Relaxed structures: Fm-3m NaBr(100) on P63/mmc BN(0001)

3 cells of NaBr(100) on 10 of BN(0001), with [011] along [1-100]; the film is strained by +4.1% and +0.1% in the plane and −0.6% along its normal. The learned potential PET-MAD placed the film on the substrate, for up to three pairs of terminations. DFT then relaxed up to 6 Å on each side of the interface, with the rest of the substrate held and the rest of the film rigid, and the same atoms of each slab alone.

The interface (60 B, 21 Br, 60 N and 21 Na atoms), relaxed in r2SCAN+rVV10:
162
Lattice="0 4.3341 0 -12.5114 0 0 0 0 51.2" pbc="T T F"
N -11.244 0.723 6.717
N -8.742 0.723 6.717
N -6.239 0.723 6.717
N -3.737 0.723 6.717
N -1.235 0.723 6.717
B -12.495 1.445 6.718
B -9.992 1.445 6.718
B -7.49 1.445 6.718
B -4.988 1.445 6.718
B -2.486 1.445 6.718
N -12.495 2.89 6.717
N -9.993 2.89 6.717
N -7.49 2.89 6.717
N -4.988 2.89 6.717
N -2.486 2.89 6.717
B -11.244 3.612 6.718
B -8.741 3.612 6.718
B -6.239 3.612 6.718
B -3.737 3.612 6.718
B -1.234 3.612 6.718
B -11.27 0.713 10.04
B -8.768 0.713 10.04
B -6.265 0.713 10.04
B -3.763 0.713 10.04
B -1.261 0.713 10.04
N -10.019 1.436 10.04
N -7.517 1.436 10.04
N -5.014 1.436 10.04
N -2.512 1.436 10.04
N -0.01 1.436 10.04
B -10.019 2.88 10.04
B -7.516 2.88 10.04
B -5.014 2.88 10.04
B -2.512 2.88 10.04
B -0.01 2.88 10.04
N -11.27 3.603 10.04
N -8.768 3.603 10.04
N -6.266 3.603 10.04
N -3.763 3.603 10.04
N -1.261 3.603 10.04
N -11.26 0.722 13.409
N -8.758 0.722 13.409
N -6.256 0.722 13.409
N -3.753 0.722 13.409
N -1.251 0.722 13.409
B -10.009 1.445 13.409
B -7.507 1.445 13.409
B -5.005 1.445 13.409
B -2.502 1.445 13.409
B 0 1.445 13.409
N -10.009 2.889 13.409
N -7.507 2.889 13.409
N -5.005 2.889 13.409
N -2.502 2.889 13.409
N 0 2.889 13.409
B -11.26 3.612 13.409
B -8.758 3.612 13.409
B -6.256 3.612 13.409
B -3.753 3.612 13.409
B -1.251 3.612 13.409
B -11.26 0.722 16.645
B -8.758 0.722 16.645
B -6.256 0.722 16.645
B -3.753 0.722 16.645
B -1.251 0.722 16.645
N -10.009 1.445 16.645
N -7.507 1.445 16.645
N -5.005 1.445 16.645
N -2.502 1.445 16.645
N 0 1.445 16.645
B -10.009 2.889 16.645
B -7.507 2.889 16.645
B -5.005 2.889 16.645
B -2.502 2.889 16.645
B 0 2.889 16.645
N -11.26 3.612 16.645
N -8.758 3.612 16.645
N -6.256 3.612 16.645
N -3.753 3.612 16.645
N -1.251 3.612 16.645
N -11.259 0.729 19.992
N -8.757 0.729 19.99
N -6.254 0.729 19.99
N -3.752 0.729 19.99
N -1.25 0.729 19.992
B -12.51 1.452 19.992
B -10.008 1.452 19.99
B -7.506 1.452 19.989
B -5.003 1.452 19.989
B -2.501 1.451 19.99
N -10.008 2.896 19.991
N -7.505 2.896 19.989
N -5.003 2.896 19.989
N -2.501 2.896 19.991
N 0.001 2.896 19.991
B -11.259 3.619 19.991
B -8.757 3.618 19.99
B -6.254 3.619 19.989
B -3.752 3.619 19.99
B -1.25 3.619 19.991
B -11.273 0.733 23.314
B -8.768 0.732 23.314
B -6.267 0.734 23.31
B -3.765 0.732 23.314
B -1.26 0.733 23.314
N -10.021 1.454 23.334
N -7.517 1.455 23.309
N -5.016 1.455 23.31
N -2.513 1.454 23.333
N -0.011 1.455 23.3
B -10.019 2.9 23.324
B -7.519 2.9 23.324
B -5.014 2.899 23.324
B -2.514 2.9 23.324
B -0.011 2.898 23.328
N -11.271 3.622 23.329
N -8.769 3.623 23.307
N -6.267 3.623 23.339
N -3.764 3.623 23.306
N -1.262 3.622 23.329
Br -12.507 2.568 26.808
Br -8.337 2.568 26.804
Br -4.167 2.567 26.803
Na -10.422 0.403 26.895
Na -6.251 0.397 26.893
Na -2.08 0.402 26.894
Na -12.508 2.57 29.749
Na -8.337 2.57 29.747
Na -4.167 2.569 29.746
Br -10.422 0.403 29.785
Br -6.252 0.402 29.784
Br -2.082 0.403 29.785
Na -10.423 0.404 32.699
Na -6.252 0.404 32.699
Na -2.082 0.404 32.699
Br -12.508 2.571 32.699
Br -8.337 2.571 32.699
Br -4.167 2.571 32.699
Br -10.423 0.404 35.626
Br -6.252 0.404 35.626
Br -2.082 0.404 35.626
Na -12.508 2.571 35.626
Na -8.337 2.571 35.626
Na -4.167 2.571 35.626
Na -10.423 0.404 38.553
Na -6.252 0.404 38.553
Na -2.082 0.404 38.553
Br -12.508 2.571 38.553
Br -8.337 2.571 38.553
Br -4.167 2.571 38.553
Br -10.424 0.401 41.465
Br -6.254 0.401 41.465
Br -2.083 0.401 41.465
Na -12.498 2.575 41.504
Na -8.327 2.575 41.504
Na -4.157 2.575 41.504
Na -10.419 0.402 44.345
Na -6.248 0.402 44.345
Na -2.078 0.402 44.345
Br -12.507 2.567 44.467
Br -8.336 2.567 44.467
Br -4.165 2.567 44.467

The strained slab of Fm-3m NaBr(100) alone (21 Br and 21 Na atoms), relaxed in r2SCAN+rVV10:
42
Lattice="0 4.3341 0 -12.5114 0 0 0 0 30.72" pbc="T T F"
Br -12.505 2.571 6.519
Br -8.334 2.571 6.519
Br -4.163 2.571 6.519
Na -10.418 0.405 6.641
Na -6.247 0.405 6.641
Na -2.077 0.405 6.641
Br -10.423 0.406 9.522
Br -6.252 0.406 9.522
Br -2.082 0.406 9.522
Na -12.507 2.573 9.485
Na -8.337 2.573 9.485
Na -4.166 2.573 9.485
Na -10.422 0.408 12.434
Na -6.252 0.408 12.434
Na -2.081 0.408 12.434
Br -12.508 2.575 12.434
Br -8.337 2.575 12.434
Br -4.167 2.575 12.434
Br -10.422 0.408 15.361
Br -6.252 0.408 15.361
Br -2.081 0.408 15.361
Na -12.508 2.575 15.361
Na -8.337 2.575 15.361
Na -4.167 2.575 15.361
Na -10.422 0.408 18.288
Na -6.252 0.408 18.288
Na -2.081 0.408 18.288
Br -12.508 2.575 18.288
Br -8.337 2.575 18.288
Br -4.167 2.575 18.288
Br -10.424 0.405 21.2
Br -6.254 0.405 21.2
Br -2.083 0.405 21.2
Na -12.498 2.579 21.238
Na -8.327 2.579 21.238
Na -4.157 2.579 21.238
Na -10.419 0.406 24.079
Na -6.248 0.406 24.079
Na -2.078 0.406 24.079
Br -12.506 2.571 24.201
Br -8.336 2.571 24.201
Br -4.165 2.571 24.201
